Relaxed structures: Fm-3m HfN(100) on Fm-3m TiC(100)

1 cell of HfN(100) on 1 of TiC(100), with [01-1] along [011]; the film is strained by −4.2% and −4.2% in the plane and +1.4% along its normal. The learned potential PET-MAD placed the film on the substrate, for up to three pairs of terminations. DFT then relaxed up to 6 Å on each side of the interface, with the rest of the substrate held and the rest of the film rigid, and the same atoms of each slab alone.

The interface (6 C, 6 Hf, 6 N and 6 Ti atoms), relaxed in r2SCAN+rVV10:
24
Lattice="3.0589 0 0 0 3.0589 0 0 0 38.4" pbc="T T F"
C 3.058 0 6.837
Ti 1.528 1.53 6.937
Ti 3.058 0.002 9.027
C 1.528 1.529 9.01
Ti 1.528 1.532 11.171
C 3.059 3.058 11.163
Ti 3.058 0.001 13.322
C 1.529 1.53 13.329
C 3.058 0.001 15.499
Ti 1.529 1.53 15.456
Ti 3.058 0.001 17.56
C 1.529 1.53 17.681
Hf 1.529 1.53 19.859
N 3.058 0 20.044
N 1.529 1.53 22.221
Hf 3.058 0 22.373
Hf 1.529 1.53 24.568
N 3.058 0 24.692
Hf 0 0.001 26.914
N 1.529 1.531 26.914
N 0.003 0.001 29.203
Hf 1.531 1.53 29.201
Hf 0.005 0.001 31.386
N 1.535 1.531 31.637

The strained slab of Fm-3m HfN(100) alone (6 Hf and 6 N atoms), relaxed in r2SCAN+rVV10:
12
Lattice="3.0589 0 0 0 3.0589 0 0 0 25.6" pbc="T T F"
N 3.058 0.001 6.963
Hf 1.529 1.531 7.189
Hf 3.058 0.001 9.385
N 1.529 1.531 9.367
Hf 1.528 1.53 11.617
N 3.057 0.001 11.689
Hf 3.057 0.001 13.94
N 1.528 1.531 13.94
N 0.001 0.001 16.23
Hf 1.529 1.53 16.228
Hf 0.003 0.001 18.413
N 1.533 1.531 18.664
